Relaxed structures: P42/mnm TiO2(100) on Pnma PbCl2(100)

3 cells of TiO2(100) on 1 of PbCl2(100), with [010] along [010]; the film is strained by +2.1% and −1.4% in the plane and −0.2% along its normal. The learned potential PET-MAD placed the film on the substrate, for up to three pairs of terminations. DFT then relaxed up to 6 Å on each side of the interface, with the rest of the substrate held and the rest of the film rigid, and the same atoms of each slab alone.

The interface (20 Cl, 48 O, 10 Pb and 24 Ti atoms), relaxed in r2SCAN+rVV10:
102
Lattice="4.524 0 0 0 9.0545 0 0 0 53.76" pbc="T T F"
Cl 1.135 4.573 6.738
Pb 3.393 3.667 8.09
Cl 3.389 5.844 9.602
Cl 1.141 2.896 10.07
Cl 1.13 8.431 10.763
Pb 1.129 5.373 11.569
Pb 3.372 0.805 11.839
Cl 3.388 3.852 12.55
Cl 3.393 7.586 13.459
Cl 1.131 1.469 13.786
Cl 1.131 5.206 14.699
Pb 1.131 8.178 15.423
Pb 3.393 3.651 15.606
Cl 3.393 0.679 16.33
Cl 3.393 5.996 17.243
Cl 1.131 3.058 17.57
Cl 1.131 8.376 18.483
Pb 1.131 5.404 19.207
Pb 3.393 0.876 19.389
Cl 3.393 3.848 20.113
Cl 3.393 7.586 21.026
Cl 1.129 1.466 21.375
Cl 1.127 5.191 22.267
Pb 1.122 8.226 22.963
Pb 3.392 3.583 23.212
Cl 3.39 0.597 24.017
Cl 3.398 6.107 24.768
Cl 1.127 3.116 25.108
Pb 1.159 5.359 26.642
Cl 3.415 3.997 27.776
O 1.463 8.531 29.132
O 1.296 2.487 29.211
O 1.339 5.585 29.173
Ti 1.987 3.987 29.992
Ti 1.923 0.994 30.102
Ti 1.944 7.061 30.155
O 3.112 2.508 30.852
O 3.119 5.559 30.87
O 3.107 8.557 30.921
O 0.763 0.989 31.491
O 0.786 4.032 31.455
O 0.762 7.064 31.512
Ti 4.292 2.539 32.304
Ti 4.279 5.512 32.306
Ti 4.227 8.557 32.396
O 3.443 1.033 33.225
O 3.447 4.021 33.196
O 3.441 7.033 33.231
O 1.186 2.522 33.74
O 1.188 5.534 33.748
O 1.185 8.561 33.754
Ti 2.033 1.008 34.638
Ti 2.033 4.026 34.638
Ti 2.033 7.044 34.638
O 2.912 2.521 35.538
O 2.912 5.539 35.538
O 2.912 8.557 35.538
O 0.648 1.015 36.027
O 0.648 4.033 36.027
O 0.648 7.051 36.027
Ti 4.295 2.518 36.926
Ti 4.295 5.536 36.926
Ti 4.295 8.555 36.926
O 3.417 1.006 37.828
O 3.417 4.024 37.828
O 3.417 7.043 37.828
O 1.156 2.513 38.315
O 1.156 5.531 38.315
O 1.156 8.549 38.315
Ti 2.033 1.008 39.216
Ti 2.033 4.026 39.216
Ti 2.033 7.044 39.216
O 2.912 2.521 40.116
O 2.912 5.539 40.116
O 2.912 8.557 40.116
O 0.648 1.015 40.605
O 0.648 4.033 40.605
O 0.648 7.051 40.605
Ti 4.295 2.518 41.505
Ti 4.295 5.536 41.505
Ti 4.295 8.555 41.505
O 3.466 1.013 42.406
O 3.466 4.031 42.406
O 3.466 7.05 42.406
O 1.194 2.522 42.922
O 1.194 5.54 42.922
O 1.194 8.559 42.922
Ti 1.994 1.013 43.804
Ti 1.994 4.031 43.804
Ti 1.994 7.049 43.804
O 3.027 2.521 44.677
O 3.027 5.539 44.677
O 3.027 8.557 44.677
O 0.872 1.015 45.265
O 0.872 4.033 45.265
O 0.872 7.051 45.265
Ti 4.201 2.514 46.059
Ti 4.201 5.532 46.059
Ti 4.201 8.55 46.059
O 3.699 1.01 47.004
O 3.699 4.028 47.004
O 3.699 7.046 47.004

The strained slab of P42/mnm TiO2(100) alone (48 O and 24 Ti atoms), relaxed in r2SCAN+rVV10:
72
Lattice="4.524 0 0 0 9.0545 0 0 0 32" pbc="T T F"
O 1.421 2.523 7.07
O 1.421 5.541 7.07
O 1.421 8.559 7.07
Ti 1.927 1.013 8.011
Ti 1.927 4.031 8.011
Ti 1.927 7.049 8.011
O 3.112 2.524 8.812
O 3.112 5.542 8.812
O 3.112 8.56 8.812
O 0.753 1.014 9.4
O 0.753 4.032 9.4
O 0.753 7.05 9.4
Ti 4.249 2.522 10.264
Ti 4.249 5.541 10.264
Ti 4.249 8.559 10.264
O 3.438 1.014 11.149
O 3.438 4.032 11.149
O 3.438 7.05 11.149
O 1.18 2.523 11.671
O 1.18 5.542 11.671
O 1.18 8.56 11.671
Ti 2.022 1.01 12.565
Ti 2.022 4.028 12.565
Ti 2.022 7.047 12.565
O 2.901 2.523 13.465
O 2.901 5.541 13.465
O 2.901 8.559 13.465
O 0.637 1.018 13.954
O 0.637 4.036 13.954
O 0.637 7.054 13.954
Ti 4.284 2.521 14.854
Ti 4.284 5.539 14.854
Ti 4.284 8.557 14.854
O 3.405 1.009 15.755
O 3.405 4.027 15.755
O 3.405 7.045 15.755
O 1.145 2.516 16.242
O 1.145 5.534 16.242
O 1.145 8.552 16.242
Ti 2.022 1.01 17.143
Ti 2.022 4.028 17.143
Ti 2.022 7.047 17.143
O 2.901 2.523 18.043
O 2.901 5.541 18.043
O 2.901 8.559 18.043
O 0.637 1.018 18.532
O 0.637 4.036 18.532
O 0.637 7.054 18.532
Ti 4.284 2.521 19.432
Ti 4.284 5.539 19.432
Ti 4.284 8.557 19.432
O 3.455 1.016 20.333
O 3.455 4.034 20.333
O 3.455 7.052 20.333
O 1.182 2.525 20.849
O 1.182 5.543 20.849
O 1.182 8.561 20.849
Ti 1.982 1.015 21.732
Ti 1.982 4.033 21.732
Ti 1.982 7.052 21.732
O 3.016 2.523 22.605
O 3.016 5.541 22.605
O 3.016 8.56 22.605
O 0.861 1.017 23.192
O 0.861 4.035 23.192
O 0.861 7.054 23.192
Ti 4.19 2.517 23.986
Ti 4.19 5.535 23.986
Ti 4.19 8.553 23.986
O 3.687 1.012 24.931
O 3.687 4.031 24.931
O 3.687 7.049 24.931
